Relaxed structures from a DFT study of these cases:
- Ti on Zr's site in ZrSi2 (Cmcm)
- off-center Ti on Si's site in ZrSi2 (Cmcm)

They can include metastable forms and reference structures, such as a clean host or a free molecule. Learned potentials proposed many of the starting structures, and made any amorphous part.

A periodic cell (Si144TiZr71), relaxed in r2SCAN:
216
Lattice="-11.0661 0 10.9963 -11.0661 0 -10.9963 0 -14.8708 10.9963" pbc="T T T"
Si -12.915 -0.741 -8.262
Si -9.223 -0.771 -8.248
Si -9.222 -3.711 -6.415
Zr -11.069 -1.572 -6.418
Si -11.069 -8.205 -4.58
Zr -12.911 -5.861 -4.582
Zr -9.222 -5.859 -4.581
Si -11.066 -3.72 -4.583
Si -7.376 -3.717 -4.579
Si -16.599 -0.769 -4.583
Si -12.911 -0.769 -4.583
Si -9.22 -0.771 -4.581
Si -5.528 -0.741 -4.567
Si -11.068 -6.672 -2.748
Si -16.6 -3.713 -2.749
Si -12.91 -3.713 -2.749
Si -9.217 -3.709 -2.749
Si -5.531 -3.709 -2.747
Zr -14.755 -1.575 -2.75
Zr -11.065 -1.575 -2.749
Zr -7.368 -1.564 -2.744
Zr -11.068 -13.299 -0.916
Si -14.755 -8.206 -0.916
Si -11.071 -8.209 -0.916
Si -7.379 -8.204 -0.916
Zr -16.599 -5.861 -0.916
Zr -12.911 -5.861 -0.916
Zr -9.222 -5.859 -0.916
Zr -5.533 -5.86 -0.916
Si -14.755 -3.722 -0.916
Si -11.065 -3.721 -0.916
Si -7.373 -3.717 -0.916
Si -3.689 -3.719 -0.916
Si -20.29 -0.77 -0.916
Si -16.599 -0.768 -0.916
Si -12.91 -0.768 -0.916
Si -9.22 -0.77 -0.916
Si -5.507 -0.727 -0.916
Si -1.87 -0.727 -0.916
Si -11.067 -11.155 0.914
Si -7.378 -11.15 0.916
Zr -12.915 -9.028 0.912
Zr -9.224 -9.013 0.916
Si -14.755 -6.673 0.916
Si -11.068 -6.672 0.915
Si -7.378 -6.668 0.916
Si -16.6 -3.713 0.917
Si -12.91 -3.713 0.917
Si -9.217 -3.709 0.916
Si -5.531 -3.709 0.915
Si -1.846 -3.709 0.915
Zr -18.444 -1.575 0.916
Zr -14.755 -1.575 0.917
Zr -11.065 -1.575 0.916
Zr -7.368 -1.564 0.911
Zr -3.689 -1.567 0.915
Zr -11.073 -13.298 2.741
Zr -7.378 -13.297 2.749
Si -12.912 -11.161 2.749
Si -9.224 -11.161 2.748
Si -18.441 -8.205 2.748
Si -14.755 -8.208 2.747
Si -11.069 -8.205 2.748
Si -7.378 -8.204 2.749
Si -3.689 -8.204 2.749
Zr -20.288 -5.859 2.748
Zr -16.598 -5.861 2.749
Zr -12.911 -5.861 2.749
Zr -9.222 -5.859 2.748
Zr -5.533 -5.86 2.749
Zr -1.844 -5.86 2.749
Si -18.444 -3.72 2.75
Si -11.066 -3.72 2.75
Si -7.376 -3.717 2.746
Si -3.689 -3.719 2.747
Si -0.002 -3.717 2.746
Si -16.599 -0.769 2.75
Si -12.911 -0.769 2.75
Si -9.22 -0.771 2.749
Si -5.528 -0.741 2.735
Zr -14.755 -13.293 2.757
Si -14.755 -3.721 2.751
Si -12.911 -14.101 4.583
Si -9.222 -14.104 4.582
Si -11.067 -11.152 4.58
Si -7.377 -11.152 4.584
Si -14.755 -11.149 4.583
Si -3.689 -11.149 4.581
Zr -16.599 -9.012 4.581
Zr -12.911 -9.012 4.581
Zr -9.222 -9.013 4.582
Zr -5.533 -9.012 4.583
Si -18.444 -6.669 4.581
Si -14.755 -6.671 4.581
Si -11.066 -6.669 4.581
Si -7.378 -6.669 4.582
Si -3.689 -6.671 4.583
Si -16.598 -3.711 4.584
Si -12.911 -3.711 4.584
Si -9.222 -3.711 4.582
Si -5.532 -3.711 4.58
Si -1.845 -3.711 4.58
Zr -18.44 -1.572 4.585
Zr -14.755 -1.571 4.587
Zr -11.069 -1.572 4.585
Zr -7.374 -1.572 4.578
Zr -3.689 -1.571 4.577
Zr -18.444 -13.297 6.414
Zr -14.755 -13.296 6.416
Zr -11.065 -13.297 6.414
Zr -7.371 -13.298 6.422
Zr -3.689 -13.293 6.407
Si -16.6 -11.158 6.415
Si -12.91 -11.158 6.415
Si -9.219 -11.161 6.415
Si -5.532 -11.161 6.415
Si -18.444 -8.204 6.415
Si -14.755 -8.204 6.415
Si -11.065 -8.204 6.415
Si -7.375 -8.205 6.416
Si -3.689 -8.208 6.417
Zr -16.599 -5.86 6.415
Zr -12.91 -5.86 6.415
Zr -9.222 -5.859 6.415
Zr -5.532 -5.861 6.414
Si -14.755 -3.719 6.416
Si -11.068 -3.717 6.417
Si -7.378 -3.72 6.414
Si -3.689 -3.721 6.413
Si -9.223 -0.771 6.415
Si -12.915 -0.741 6.429
Si -16.6 -14.104 8.247
Si -12.91 -14.104 8.247
Si -9.22 -14.105 8.247
Si -18.444 -11.15 8.247
Si -11.065 -11.15 8.247
Si -7.376 -11.155 8.25
Si -0.001 -11.155 8.25
Si -14.755 -11.149 8.247
Zr -20.29 -9.013 8.248
Zr -16.6 -9.011 8.247
Zr -12.91 -9.011 8.247
Zr -9.22 -9.013 8.248
Si -18.444 -6.668 8.247
Si -14.755 -6.667 8.247
Si -11.065 -6.668 8.247
Si -7.376 -6.672 8.249
Si -3.689 -6.673 8.247
Si -12.912 -3.709 8.249
Si -9.226 -3.709 8.247
Zr -14.755 -1.567 8.249
Zr -7.378 -1.575 8.247
Si -5.487 -14.05 8.275
Si -3.689 -11.19 8.274
Zr -5.528 -9.028 8.252
Zr -1.849 -9.028 8.252
Zr -11.076 -1.564 8.252
Zr -18.444 -13.297 10.08
Zr -14.755 -13.296 10.08
Zr -11.065 -13.297 10.08
Zr -7.375 -13.299 10.08
Ti -3.689 -13.266 10.08
Si -20.291 -11.161 10.08
Si -16.6 -11.158 10.08
Si -12.91 -11.158 10.08
Si -9.219 -11.161 10.08
Si -5.503 -11.199 10.08
Si -1.875 -11.199 10.08
Si -14.755 -8.203 10.08
Si -11.065 -8.204 10.08
Si -7.372 -8.209 10.08
Zr -12.91 -5.86 10.08
Zr -9.221 -5.859 10.08
Si -11.071 -3.717 10.08
Si -7.378 -3.721 10.08
Si -20.29 -14.105 11.913
Si -16.6 -14.104 11.913
Si -12.91 -14.104 11.913
Si -9.22 -14.105 11.913
Si -5.487 -14.05 11.885
Si -1.891 -14.05 11.885
Si -11.065 -11.15 11.913
Si -7.376 -11.155 11.91
Si -3.689 -11.19 11.886
Si -14.755 -11.149 11.913
Zr -16.6 -9.011 11.913
Zr -12.91 -9.011 11.913
Zr -9.22 -9.013 11.912
Zr -5.528 -9.028 11.908
Si -14.755 -6.667 11.913
Si -11.065 -6.668 11.913
Si -7.376 -6.672 11.911
Si -9.226 -3.709 11.912
Zr -11.076 -1.564 11.908
Zr -14.755 -13.296 13.744
Zr -11.065 -13.297 13.746
Zr -7.371 -13.298 13.738
Si -16.6 -11.158 13.745
Si -12.91 -11.158 13.745
Si -9.219 -11.161 13.744
Si -5.532 -11.161 13.745
Si -11.065 -8.204 13.745
Si -16.599 -14.101 15.577
Si -12.911 -14.101 15.577
Si -9.222 -14.104 15.578
Si -5.533 -14.101 15.579
Si -11.067 -11.152 15.58
Si -7.377 -11.152 15.576
Zr -12.911 -9.012 15.579
Zr -9.222 -9.013 15.578
Si -11.066 -6.669 15.579
Zr -11.073 -13.298 17.418
Si -12.912 -11.161 17.411
Si -9.224 -11.161 17.412
Si -9.224 -14.105 19.244
Si -12.957 -14.05 19.272

A periodic cell (Si143TiZr72), relaxed in r2SCAN:
216
Lattice="-11.0661 0 10.9963 -11.0661 0 -10.9963 0 -14.8708 10.9963" pbc="T T T"
Si -12.91 -0.777 -8.231
Si -9.223 -0.796 -8.243
Si -12.91 -3.717 -6.413
Si -9.224 -3.719 -6.414
Zr -11.068 -1.58 -6.411
Si -11.07 -8.212 -4.583
Zr -12.91 -5.868 -4.581
Zr -9.225 -5.866 -4.581
Si -11.068 -3.727 -4.581
Si -7.377 -3.725 -4.578
Si -16.597 -0.769 -4.579
Si -12.91 -0.765 -4.577
Si -9.224 -0.769 -4.579
Si -5.538 -0.775 -4.593
Si -11.07 -6.682 -2.749
Si -12.91 -3.719 -2.749
Si -9.221 -3.718 -2.749
Si -5.521 -3.701 -2.749
Zr -14.754 -1.58 -2.749
Zr -11.067 -1.58 -2.749
Zr -7.381 -1.578 -2.749
Si -1.844 -0.475 -1.062
Si -14.751 -8.212 -0.915
Si -11.07 -8.212 -0.915
Si -7.379 -8.201 -0.919
Zr -16.596 -5.866 -0.917
Zr -12.91 -5.868 -0.917
Zr -9.225 -5.866 -0.917
Zr -5.531 -5.854 -0.917
Si -14.753 -3.727 -0.917
Si -11.068 -3.727 -0.917
Si -7.377 -3.725 -0.92
Si -20.282 -0.775 -0.905
Si -16.597 -0.769 -0.919
Si -12.91 -0.765 -0.922
Si -9.224 -0.769 -0.919
Si -5.538 -0.775 -0.905
Zr -10.968 -13.312 -0.796
Si -14.766 -11.146 0.939
Si -11.055 -11.146 0.939
Si -7.37 -11.146 0.92
Zr -12.91 -9.02 0.917
Zr -9.22 -9.005 0.92
Si -14.752 -6.671 0.917
Si -11.069 -6.671 0.917
Si -7.378 -6.664 0.916
Si -16.597 -3.719 0.915
Si -12.91 -3.717 0.915
Si -9.224 -3.719 0.915
Si -5.524 -3.708 0.915
Si -1.844 -3.701 0.908
Zr -18.438 -1.589 0.917
Zr -14.753 -1.58 0.913
Zr -11.068 -1.58 0.913
Zr -7.383 -1.589 0.917
Zr -3.674 -1.555 0.903
Zr -7.377 -13.295 2.749
Si -18.443 -8.2 2.749
Si -7.377 -8.2 2.749
Si -3.686 -8.201 2.746
Zr -20.289 -5.861 2.748
Zr -5.532 -5.861 2.748
Zr -1.844 -5.856 2.746
Si -18.443 -3.73 2.749
Si -7.377 -3.73 2.749
Si -3.688 -3.716 2.74
Si -16.598 -0.796 2.745
Si -12.91 -0.777 2.733
Si -9.223 -0.796 2.745
Zr -14.76 -13.301 2.77
Zr -11.061 -13.301 2.77
Si -16.604 -11.154 2.76
Si -12.91 -11.162 2.763
Si -9.217 -11.154 2.76
Si -14.752 -8.201 2.752
Si -11.068 -8.201 2.752
Zr -16.598 -5.861 2.75
Zr -12.91 -5.856 2.752
Zr -9.223 -5.861 2.75
Si -14.754 -3.716 2.758
Si -11.067 -3.716 2.758
Si -5.532 -0.796 2.753
Si -12.91 -14.103 4.592
Si -9.219 -14.112 4.584
Si -18.436 -11.146 4.578
Si -14.755 -11.145 4.587
Si -11.066 -11.145 4.587
Si -7.385 -11.146 4.578
Zr -16.599 -9.005 4.585
Zr -12.91 -9.006 4.586
Zr -9.222 -9.005 4.585
Zr -5.535 -9.005 4.579
Si -18.444 -6.664 4.583
Si -14.753 -6.661 4.583
Si -11.068 -6.661 4.583
Si -7.377 -6.664 4.583
Si -3.686 -6.671 4.581
Si -16.59 -3.708 4.583
Si -12.91 -3.701 4.59
Si -9.231 -3.708 4.583
Si -5.531 -3.719 4.583
Zr -18.449 -1.589 4.581
Zr -14.74 -1.555 4.596
Zr -11.081 -1.555 4.596
Zr -7.372 -1.589 4.581
Zr -3.687 -1.58 4.585
Zr -3.786 -13.312 6.295
Zr -18.439 -13.301 6.415
Zr -14.758 -13.296 6.415
Zr -11.063 -13.296 6.415
Zr -7.382 -13.301 6.415
Si -16.6 -11.155 6.416
Si -12.91 -11.156 6.417
Si -9.221 -11.155 6.416
Si -5.545 -11.159 6.404
Si -18.445 -8.201 6.417
Si -14.754 -8.195 6.417
Si -11.067 -8.195 6.417
Si -7.376 -8.201 6.417
Si -3.685 -8.212 6.413
Zr -16.597 -5.854 6.415
Zr -12.91 -5.853 6.416
Zr -9.224 -5.854 6.415
Zr -5.53 -5.866 6.416
Si -14.747 -3.703 6.422
Si -11.074 -3.703 6.422
Si -7.377 -3.725 6.418
Si -3.687 -3.727 6.415
Si -9.216 -0.775 6.403
Si -12.91 -0.475 6.56
Si -16.598 -14.105 8.247
Si -12.91 -14.099 8.247
Si -9.223 -14.105 8.247
Si -5.524 -14.129 8.247
Ti -1.844 -13.256 8.247
Si -3.717 -11.204 8.247
Si -18.437 -11.15 8.247
Si -14.755 -11.146 8.247
Si -11.066 -11.146 8.247
Si -7.383 -11.15 8.247
Zr -1.844 -9.062 8.247
Zr -20.292 -9.024 8.247
Zr -16.598 -9.006 8.247
Zr -12.91 -9.006 8.247
Zr -9.223 -9.006 8.247
Zr -5.529 -9.024 8.247
Si -18.442 -6.665 8.247
Si -14.754 -6.657 8.247
Si -11.067 -6.657 8.247
Si -7.379 -6.665 8.247
Si -3.685 -6.682 8.247
Si -12.91 -3.686 8.247
Si -9.234 -3.701 8.247
Si -5.534 -3.718 8.247
Zr -7.374 -1.578 8.247
Zr -14.754 -1.542 8.247
Zr -11.067 -1.542 8.247
Zr -18.439 -13.301 10.079
Zr -14.758 -13.296 10.079
Zr -11.063 -13.296 10.079
Zr -7.382 -13.301 10.079
Si -20.276 -11.159 10.09
Si -16.6 -11.155 10.078
Si -12.91 -11.156 10.077
Si -9.221 -11.155 10.078
Si -5.545 -11.159 10.09
Si -1.844 -11.206 10.118
Si -14.754 -8.195 10.078
Si -11.067 -8.195 10.078
Si -7.376 -8.201 10.078
Zr -12.91 -5.853 10.078
Zr -9.224 -5.854 10.08
Si -14.747 -3.703 10.073
Si -11.074 -3.703 10.073
Si -7.377 -3.725 10.077
Zr -3.786 -13.312 10.2
Si -20.252 -14.125 11.946
Si -16.602 -14.112 11.911
Si -12.91 -14.103 11.902
Si -9.219 -14.112 11.911
Si -5.569 -14.125 11.946
Si -14.755 -11.145 11.907
Si -11.066 -11.145 11.907
Si -7.385 -11.146 11.916
Zr -16.599 -9.005 11.91
Zr -12.91 -9.006 11.909
Zr -9.222 -9.005 11.91
Zr -5.535 -9.005 11.916
Si -14.753 -6.661 11.911
Si -11.068 -6.661 11.911
Si -7.377 -6.664 11.912
Si -9.231 -3.708 11.912
Zr -11.081 -1.555 11.899
Si -1.844 -14.126 11.952
Zr -14.76 -13.301 13.724
Zr -11.061 -13.301 13.724
Zr -7.377 -13.295 13.745
Si -16.604 -11.154 13.734
Si -12.91 -11.162 13.732
Si -9.217 -11.154 13.734
Si -11.068 -8.201 13.743
Si -11.067 -3.716 13.736
Si -16.635 -14.125 15.545
Si -12.91 -14.126 15.539
Si -9.186 -14.125 15.545
Si -5.536 -14.112 15.58
Si -14.766 -11.146 15.556
Si -11.055 -11.146 15.556
Zr -12.91 -9.02 15.577
Zr -9.22 -9.005 15.575
Si -11.069 -6.671 15.577
Zr -10.968 -13.312 17.291
Si -12.91 -11.206 17.372
Si -9.21 -11.159 17.4
Si -9.231 -14.129 19.244
Si -11.038 -11.204 19.244

A periodic cell (Si143TiZr72, net moment 1.5 μB), relaxed in r2SCAN:
216
Lattice="-11.0661 0 10.9963 -11.0661 0 -10.9963 0 -14.8708 10.9963" pbc="T T T"
Si -12.91 -0.729 -8.264
Si -9.219 -0.773 -8.246
Si -12.91 -3.716 -6.412
Si -9.222 -3.714 -6.414
Zr -11.071 -1.577 -6.415
Si -11.038 -8.19 -4.611
Zr -12.91 -5.877 -4.577
Zr -9.22 -5.86 -4.578
Si -11.068 -3.728 -4.58
Si -16.597 -0.775 -4.58
Si -12.91 -0.775 -4.577
Si -9.223 -0.775 -4.58
Si -5.535 -0.773 -4.583
Si -11.061 -6.711 -2.726
Si -16.599 -3.717 -2.747
Si -12.91 -3.725 -2.746
Si -9.222 -3.717 -2.747
Si -5.529 -3.706 -2.748
Zr -14.754 -1.581 -2.748
Zr -11.067 -1.581 -2.748
Zr -7.379 -1.576 -2.748
Zr -11.01 -13.308 -0.916
Ti -12.91 -10.969 -0.916
Si -14.694 -8.329 -0.916
Si -11.126 -8.329 -0.916
Si -7.373 -8.196 -0.916
Zr -16.606 -5.863 -0.916
Zr -12.91 -5.877 -0.916
Zr -9.215 -5.863 -0.916
Zr -5.528 -5.855 -0.916
Si -14.756 -3.73 -0.916
Si -11.065 -3.73 -0.916
Si -7.378 -3.723 -0.916
Si -3.687 -3.712 -0.916
Si -16.599 -0.767 -0.916
Si -12.91 -0.773 -0.916
Si -9.222 -0.767 -0.916
Si -20.295 -0.739 -0.916
Si -5.526 -0.739 -0.916
Si -1.844 -0.714 -0.916
Zr -9.203 -9.003 0.923
Si -14.759 -6.711 0.893
Si -11.061 -6.711 0.893
Si -7.372 -6.662 0.916
Si -20.292 -3.706 0.915
Si -16.599 -3.717 0.914
Si -12.91 -3.725 0.914
Si -9.222 -3.717 0.914
Si -5.529 -3.706 0.915
Si -1.844 -3.706 0.916
Zr -18.442 -1.576 0.915
Zr -14.754 -1.581 0.915
Zr -11.067 -1.581 0.915
Zr -7.379 -1.576 0.915
Zr -3.683 -1.565 0.917
Si -14.779 -11.162 0.951
Si -11.042 -11.162 0.951
Zr -12.91 -8.962 1.036
Si -9.225 -11.155 2.747
Si -18.445 -8.196 2.748
Si -7.376 -8.196 2.748
Si -3.69 -8.198 2.747
Zr -20.289 -5.857 2.747
Zr -16.601 -5.86 2.745
Zr -12.91 -5.877 2.744
Zr -9.22 -5.86 2.745
Zr -5.532 -5.857 2.747
Zr -1.844 -5.857 2.745
Si -18.444 -3.722 2.748
Si -14.753 -3.728 2.747
Si -11.068 -3.728 2.747
Si -7.377 -3.722 2.748
Si -3.687 -3.715 2.744
Si -0.002 -3.715 2.744
Si -16.597 -0.775 2.747
Si -12.91 -0.775 2.744
Si -9.223 -0.775 2.747
Si -5.535 -0.773 2.75
Zr -14.765 -13.304 2.776
Zr -11.055 -13.304 2.776
Zr -7.374 -13.297 2.752
Si -12.91 -11.17 2.775
Si -14.783 -8.19 2.778
Si -11.038 -8.19 2.778
Si -12.91 -14.109 4.592
Si -9.22 -14.111 4.587
Si -18.443 -11.15 4.582
Si -7.377 -11.15 4.582
Si -14.761 -11.15 4.6
Si -11.06 -11.15 4.6
Zr -16.606 -9.007 4.59
Zr -12.91 -9.013 4.596
Zr -9.215 -9.007 4.59
Zr -5.54 -9.007 4.573
Si -18.443 -6.66 4.582
Si -14.757 -6.651 4.59
Si -11.063 -6.651 4.59
Si -7.377 -6.66 4.582
Si -3.691 -6.651 4.574
Si -16.599 -3.714 4.581
Si -12.91 -3.716 4.579
Si -9.222 -3.714 4.581
Si -5.533 -3.714 4.582
Zr -18.443 -1.578 4.582
Zr -14.75 -1.577 4.582
Zr -11.071 -1.577 4.582
Zr -7.377 -1.578 4.582
Zr -3.684 -1.577 4.581
Zr -18.44 -13.297 6.412
Zr -14.757 -13.299 6.423
Zr -11.064 -13.299 6.423
Zr -7.381 -13.297 6.412
Zr -3.699 -13.304 6.388
Si -16.598 -11.158 6.418
Si -12.91 -11.161 6.426
Si -9.222 -11.158 6.418
Si -5.53 -11.155 6.417
Si -18.442 -8.196 6.416
Si -14.756 -8.198 6.416
Si -11.065 -8.198 6.416
Si -7.379 -8.196 6.416
Si -3.717 -8.19 6.386
Zr -16.598 -5.857 6.417
Zr -12.91 -5.857 6.418
Zr -9.223 -5.857 6.417
Zr -5.535 -5.86 6.418
Si -18.443 -3.722 6.416
Si -14.753 -3.715 6.42
Si -11.068 -3.715 6.42
Si -7.378 -3.722 6.416
Si -3.687 -3.728 6.416
Si -9.219 -0.773 6.414
Si -12.91 -0.729 6.432
Zr -1.844 -8.962 8.127
Si -16.598 -14.107 8.247
Si -12.91 -14.109 8.25
Si -9.223 -14.107 8.247
Si -5.546 -14.098 8.232
Si -3.713 -11.162 8.213
Si -18.432 -11.145 8.245
Si -7.389 -11.145 8.245
Zr -20.269 -9.003 8.24
Zr -16.594 -9.004 8.247
Zr -12.91 -9.006 8.249
Zr -9.226 -9.004 8.247
Zr -5.552 -9.003 8.24
Si -18.438 -6.662 8.247
Si -14.753 -6.664 8.249
Si -11.067 -6.664 8.249
Si -7.382 -6.662 8.247
Si -12.91 -3.706 8.248
Si -9.226 -3.706 8.248
Zr -14.75 -1.565 8.247
Zr -11.071 -1.565 8.247
Zr -7.376 -1.576 8.248
Si -14.75 -11.148 8.252
Si -11.07 -11.148 8.252
Si -3.693 -6.711 8.271
Zr -18.432 -13.291 10.08
Zr -14.753 -13.298 10.08
Zr -11.068 -13.298 10.08
Zr -7.389 -13.291 10.08
Zr -3.744 -13.308 10.08
Si -16.588 -11.154 10.08
Si -12.91 -11.157 10.08
Si -9.232 -11.154 10.08
Si -20.27 -11.147 10.08
Si -5.551 -11.147 10.08
Si -14.753 -8.199 10.08
Si -11.068 -8.199 10.08
Si -7.382 -8.196 10.08
Zr -12.91 -5.855 10.08
Zr -9.226 -5.855 10.08
Si -11.068 -3.712 10.08
Si -7.377 -3.723 10.08
Si -20.275 -14.098 11.928
Si -16.598 -14.107 11.913
Si -12.91 -14.109 11.91
Si -9.223 -14.107 11.913
Si -5.546 -14.098 11.928
Si -1.844 -13.991 11.89
Si -18.432 -11.145 11.915
Si -14.75 -11.148 11.908
Si -11.07 -11.148 11.908
Si -7.389 -11.145 11.915
Zr -16.594 -9.004 11.913
Zr -12.91 -9.006 11.911
Zr -9.226 -9.004 11.913
Zr -5.552 -9.003 11.92
Si -14.753 -6.664 11.911
Si -11.067 -6.664 11.911
Si -7.382 -6.662 11.913
Zr -11.071 -1.565 11.913
Zr -14.757 -13.299 13.737
Zr -11.064 -13.299 13.737
Zr -7.381 -13.297 13.748
Si -16.598 -11.158 13.742
Si -12.91 -11.161 13.734
Si -9.222 -11.158 13.742
Si -5.53 -11.155 13.743
Si -11.065 -8.198 13.744
Si -16.6 -14.111 15.573
Si -12.91 -14.109 15.568
Si -9.22 -14.111 15.573
Si -5.534 -14.111 15.583
Si -14.761 -11.15 15.56
Si -11.06 -11.15 15.56
Zr -12.91 -9.013 15.564
Zr -9.215 -9.007 15.57
Si -11.063 -6.651 15.57
Zr -11.055 -13.304 17.384
Si -12.91 -11.17 17.385
Si -9.225 -11.155 17.413
Si -9.209 -14.098 19.229
Si -11.042 -11.162 19.209
Si -12.91 -13.991 19.266
